Relaxed structures from a DFT study of Ti on Ga's site at the intrinsic stacking fault on (111) in GaSb (F-43m)

They can include metastable forms and reference structures, such as a clean host or a free molecule. Learned potentials proposed many of the starting structures, and made any amorphous part.

A guest at one site (Ga95Sb96Ti, charge +1), relaxed in r2SCAN:
192
Lattice="13.009 -7.5107 0 0 15.0215 0 0 0 28.3559" pbc="T T T"
Ga 10.836 -3.72 -0.002
Ga 4.369 -0.015 -0.002
Ga 10.81 3.734 -0.003
Ga 2.171 3.791 -0.002
Ga 8.639 7.496 -0.002
Ga 2.197 11.245 -0.002
Sb 6.504 -3.753 2.644
Sb 10.834 -3.75 2.648
Sb 4.343 0.005 2.648
Sb 8.673 0.002 2.645
Sb 10.841 3.749 2.647
Sb 2.175 3.76 2.648
Sb 6.505 3.757 2.645
Sb 0 7.511 2.644
Sb 4.336 7.512 2.645
Sb 8.666 7.516 2.648
Sb 2.167 11.259 2.648
Sb 0 0.001 2.675
Ga 8.668 -5.003 3.536
Ga 2.198 -1.267 3.547
Ga 6.51 -1.253 3.535
Ga 10.841 -1.245 3.535
Ga 0 2.538 3.547
Ga 4.341 2.508 3.537
Ga 8.668 2.503 3.535
Ga 10.813 6.244 3.547
Ga 2.168 6.266 3.535
Ga 6.5 6.258 3.535
Ga 0 10.01 3.536
Ga 4.341 10.014 3.535
Sb 8.67 -5.004 6.186
Sb 2.169 -1.251 6.195
Sb 6.505 -1.249 6.186
Sb 10.839 -1.249 6.186
Sb -0.001 2.507 6.195
Sb 4.338 2.507 6.187
Sb 8.672 2.504 6.186
Sb 2.169 6.262 6.186
Sb 6.502 6.261 6.186
Sb 10.839 6.26 6.195
Sb -0.001 10.014 6.186
Sb 4.336 10.014 6.186
Ga 10.836 -6.255 7.071
Ga 4.343 -2.506 7.07
Ga 8.673 -2.501 7.071
Ga 2.172 1.256 7.071
Ga 6.504 1.253 7.071
Ga 10.84 1.254 7.071
Ga 0 5.017 7.07
Ga 4.335 5.01 7.071
Ga 8.666 5.005 7.07
Ga 2.168 8.765 7.071
Ga 6.504 8.764 7.071
Ga 0 12.515 7.07
Sb 10.84 -6.258 9.721
Sb 4.336 -2.502 9.72
Sb 8.672 -2.502 9.721
Sb 2.167 1.253 9.721
Sb 6.504 1.253 9.721
Sb 10.84 1.253 9.72
Sb -0.001 5.008 9.72
Sb 4.336 5.009 9.721
Sb 8.672 5.009 9.72
Sb 2.168 8.764 9.72
Sb 6.503 8.764 9.721
Sb -0.001 12.519 9.72
Ga 6.505 -3.754 10.606
Ga 10.84 -3.753 10.606
Ga 0 0.002 10.607
Ga 4.337 0.002 10.606
Ga 8.673 0.002 10.608
Ga 2.168 3.758 10.606
Ga 6.504 3.757 10.606
Ga 10.841 3.757 10.606
Ga 0 7.513 10.606
Ga 4.336 7.513 10.608
Ga 8.672 7.513 10.606
Ga 2.168 11.267 10.606
Sb 6.504 -3.755 13.274
Sb 10.84 -3.755 13.274
Sb -0.001 0 13.275
Sb 4.336 0 13.274
Sb 8.672 0 13.275
Sb 2.167 3.756 13.274
Sb 6.504 3.756 13.274
Sb 10.84 3.756 13.274
Sb -0.001 7.511 13.274
Sb 4.336 7.511 13.275
Sb 8.672 7.511 13.274
Sb 2.168 11.267 13.274
Ga 10.839 -6.259 14.163
Ga 4.335 -2.504 14.164
Ga 8.671 -2.504 14.163
Ga 13.008 -2.503 14.164
Ga 2.167 1.252 14.163
Ga 6.503 1.252 14.163
Ga 10.84 1.252 14.163
Ga 4.335 5.007 14.163
Ga 8.671 5.007 14.164
Ga 13.008 5.007 14.163
Ga 2.166 8.763 14.163
Ga 6.503 8.763 14.163
Sb 10.842 -6.259 16.832
Sb 4.338 -2.503 16.833
Sb 8.674 -2.503 16.831
Sb 2.169 1.252 16.832
Sb 6.506 1.252 16.832
Sb 10.842 1.252 16.831
Sb 0.001 5.008 16.833
Sb 4.338 5.008 16.832
Sb 8.673 5.007 16.833
Sb 2.17 8.763 16.831
Sb 6.506 8.763 16.832
Sb 0.001 12.518 16.832
Ga 6.507 -3.755 17.716
Ga 10.843 -3.755 17.715
Ga 0.002 0.001 17.715
Ga 4.338 0.001 17.715
Ga 8.674 0.001 17.715
Ga 2.17 3.756 17.715
Ga 6.505 3.756 17.717
Ga 10.843 3.756 17.715
Ga 0.002 7.513 17.716
Ga 4.338 7.512 17.715
Ga 8.674 7.512 17.715
Ga 2.17 11.267 17.715
Sb 6.504 -3.755 20.37
Sb 10.841 -3.754 20.369
Sb 0 -0.001 20.37
Sb 4.339 -0.001 20.37
Sb 8.673 -0.001 20.369
Sb 2.169 3.757 20.369
Sb 6.505 3.755 20.371
Sb 10.84 3.753 20.369
Sb 0.001 7.51 20.37
Sb 4.337 7.51 20.369
Sb 8.671 7.51 20.37
Sb 2.17 11.264 20.369
Ga 8.675 -5.008 21.246
Ga 2.17 -1.253 21.245
Ga 10.841 -1.251 21.25
Ga 0.001 2.504 21.245
Ga 4.336 2.503 21.246
Ga 2.17 6.26 21.25
Ga 10.841 6.258 21.245
Ga 0.001 10.015 21.245
Ga 6.507 -1.252 21.25
Ga 8.673 2.502 21.25
Ga 6.504 6.259 21.25
Ga 4.338 10.013 21.25
Sb 8.663 -5.002 23.905
Sb 2.175 -1.257 23.905
Sb 6.506 -1.254 23.908
Sb 10.841 -1.251 23.907
Sb 0 2.511 23.905
Sb 4.345 2.508 23.906
Sb 8.671 2.502 23.908
Sb 2.168 6.26 23.907
Sb 6.502 6.257 23.908
Sb 10.833 6.253 23.905
Sb 0 10.002 23.905
Sb 4.338 10.013 23.908
Ga 10.837 -6.257 24.759
Ga 4.343 -2.508 24.791
Ga 8.676 -2.5 24.792
Ga 6.507 1.247 24.792
Ga 2.173 1.253 24.762
Ga 10.837 1.252 24.792
Ga 0 5.014 24.791
Ga 4.334 5.01 24.792
Ga 8.666 5.003 24.792
Ga 2.173 8.762 24.791
Ga 6.503 8.758 24.793
Ga 0 12.512 24.76
Sb 10.809 -6.242 27.441
Sb 4.343 -2.507 27.447
Sb 8.665 -2.497 27.448
Sb 10.84 1.242 27.448
Sb 2.198 1.269 27.445
Sb 6.512 1.256 27.448
Sb -0.001 5.014 27.447
Sb 4.343 5.012 27.448
Sb 8.664 5.003 27.448
Sb 2.169 8.753 27.448
Sb 6.496 8.767 27.449
Sb -0.001 12.481 27.442
Ga 6.508 -3.757 28.349
Ga 0 7.514 28.349
Ti 13.007 7.509 28.34
Ga 8.672 0 28.352
Ga 6.499 3.753 28.35
Ga 4.336 7.511 28.352
